Relaxed structures: Fd-3m YNi2(111) on Fd-3m C(111)

1 cell of YNi2(111) on 4 of C(111), with [1-10] along [10-1]; the film is strained by +0.2% and +0.2% in the plane and +0.0% along its normal. The learned potential PET-MAD placed the film on the substrate, for up to three pairs of terminations. DFT then relaxed up to 6 Å on each side of the interface, with the rest of the substrate held and the rest of the film rigid, and the same atoms of each slab alone.

The interface (56 C, 4 H, 12 Ni and 6 Y atoms), relaxed in r2SCAN+rVV10:
78
Lattice="5.0329 0 0 -2.5165 4.3586 0 0 0 40.32" pbc="T T F"
H 1.26 0.726 7.181
H 3.776 0.726 7.181
H 0.002 2.905 7.181
H 2.518 2.905 7.181
C 1.259 0.726 8.281
C 3.775 0.726 8.281
C 0 2.905 8.281
C 2.517 2.905 8.281
C 0.001 1.452 8.765
C 2.517 1.452 8.765
C -1.258 3.631 8.765
C 1.259 3.631 8.765
C 0 1.452 10.307
C 2.517 1.452 10.307
C -1.258 3.632 10.307
C 1.258 3.632 10.307
C 0 0 10.819
C 2.517 0 10.819
C -1.258 2.179 10.819
C 1.259 2.179 10.819
C 0 0 12.357
C 2.517 0 12.357
C -1.258 2.179 12.357
C 1.258 2.179 12.357
C 1.258 0.726 12.871
C 3.775 0.726 12.871
C 0 2.906 12.871
C 2.517 2.906 12.871
C 1.258 0.726 14.412
C 3.775 0.726 14.412
C 0 2.906 14.412
C 2.517 2.906 14.412
C 0 1.453 14.925
C 2.517 1.453 14.925
C -1.258 3.632 14.925
C 1.258 3.632 14.925
C 0 1.453 16.466
C 2.517 1.453 16.466
C -1.258 3.632 16.466
C 1.258 3.632 16.466
C 0 0 16.98
C 2.517 0 16.98
C -1.258 2.179 16.98
C 1.258 2.179 16.98
C 0.001 0.001 18.527
C 2.515 0 18.527
C -1.258 2.179 18.528
C 1.257 2.178 18.527
C 1.257 0.728 19.035
C 3.776 0.726 19.031
C 0.001 2.905 19.032
C 2.515 2.906 19.015
C 1.248 0.732 20.611
C 3.784 0.732 20.608
C -0.001 2.895 20.609
C 2.517 2.906 20.596
C -0.001 1.453 21.14
C 2.516 1.468 21.056
C -1.272 3.624 21.057
C 1.271 3.624 21.055
Y 0.002 4.357 22.898
Ni -0.001 1.452 23.216
Y 2.517 2.904 23.193
Ni 1.233 0.739 25.224
Ni 3.8 0.737 25.227
Ni 0.002 2.876 25.227
Y 2.518 2.903 26.554
Ni -0.001 4.357 27.229
Y 0.001 1.45 27.732
Ni 2.52 1.435 29.242
Ni -1.244 3.635 29.243
Ni 1.25 3.636 29.242
Y 0.004 1.448 30.776
Ni 2.52 2.901 31.219
Y 0.004 4.353 32.099
Ni 0.002 0.004 33.155
Ni -1.25 2.169 33.157
Ni 1.253 2.168 33.154

The slab of Fd-3m C(111) alone (56 C and 4 H atoms), relaxed in r2SCAN+rVV10:
60
Lattice="5.0329 0 0 -2.5165 4.3586 0 0 0 28" pbc="T T F"
H 1.26 0.726 7.023
H 3.776 0.726 7.023
H 0.002 2.905 7.023
H 2.518 2.905 7.023
C 1.259 0.726 8.123
C 3.775 0.726 8.123
C 0 2.905 8.123
C 2.517 2.905 8.123
C 0.001 1.452 8.607
C 2.517 1.452 8.607
C -1.258 3.631 8.607
C 1.259 3.631 8.607
C 0 1.452 10.149
C 2.517 1.452 10.149
C -1.258 3.632 10.149
C 1.258 3.632 10.149
C 0 0 10.662
C 2.517 0 10.662
C -1.258 2.179 10.662
C 1.259 2.179 10.662
C 0 0 12.199
C 2.517 0 12.199
C -1.258 2.179 12.199
C 1.258 2.179 12.199
C 1.258 0.726 12.713
C 3.775 0.726 12.713
C 0 2.906 12.713
C 2.517 2.906 12.713
C 1.258 0.726 14.254
C 3.775 0.726 14.254
C 0 2.906 14.254
C 2.517 2.906 14.254
C 0 1.453 14.768
C 2.517 1.453 14.768
C -1.258 3.632 14.768
C 1.258 3.632 14.768
C 0 1.453 16.309
C 2.517 1.453 16.309
C -1.258 3.632 16.309
C 1.258 3.632 16.309
C 0 0 16.823
C 2.517 0 16.823
C -1.258 2.179 16.823
C 1.258 2.179 16.823
C 2.517 0 18.377
C -1.259 2.181 18.38
C 1.256 2.177 18.383
C 2.517 4.355 18.378
C 1.258 0.723 18.863
C 3.776 0.726 18.857
C -0.001 2.907 18.863
C 2.516 2.904 18.863
C 1.251 0.726 20.553
C 3.771 0.724 20.551
C -0.005 2.904 20.552
C 2.512 2.904 20.552
C -0.007 1.452 20.819
C 2.513 1.45 20.819
C -1.262 3.632 20.819
C 1.253 3.63 20.82

The strained slab of Fd-3m YNi2(111) alone (12 Ni and 6 Y atoms), relaxed in r2SCAN+rVV10:
18
Lattice="5.0329 0 0 -2.5165 4.3586 0 0 0 24" pbc="T T F"
Y -0.002 4.356 6.576
Ni 0 1.449 7.365
Y 2.517 2.902 7.886
Ni 1.278 0.712 9.317
Ni 3.743 0.712 9.318
Ni -0.006 2.936 9.318
Y 2.509 2.907 10.92
Ni 2.509 0.001 11.395
Y -0.006 1.454 11.868
Ni 2.512 1.439 13.423
Ni -1.252 3.639 13.424
Ni 1.242 3.64 13.423
Y -0.004 1.452 14.958
Ni 2.512 2.906 15.4
Y -0.004 4.357 16.281
Ni 5.027 0.008 17.337
Ni 1.246 2.172 17.336
Ni 3.776 2.173 17.338

The strained slab of Fd-3m YNi2(111) alone (12 Ni and 6 Y atoms), relaxed in r2SCAN+rVV10:
18
Lattice="5.0329 0 0 -2.5165 4.3586 0 0 0 25.6" pbc="T T F"
Ni 1.254 0.729 7.094
Y 3.773 2.18 7.173
Ni 1.25 2.197 8.914
Ni 0.007 4.353 8.917
Ni 2.495 4.354 8.913
Y 3.768 2.18 10.365
Ni 1.256 3.631 10.927
Y 1.254 0.726 11.409
Ni 3.77 0.726 12.95
Ni -0.006 2.905 12.952
Ni 2.51 2.907 12.951
Y 1.252 0.725 14.476
Ni 3.77 2.179 14.983
Y 1.254 3.631 15.474
Ni -0.007 1.452 17.002
Ni 2.508 1.451 17.003
Ni -1.262 3.629 17.002
Y 1.26 3.635 18.515
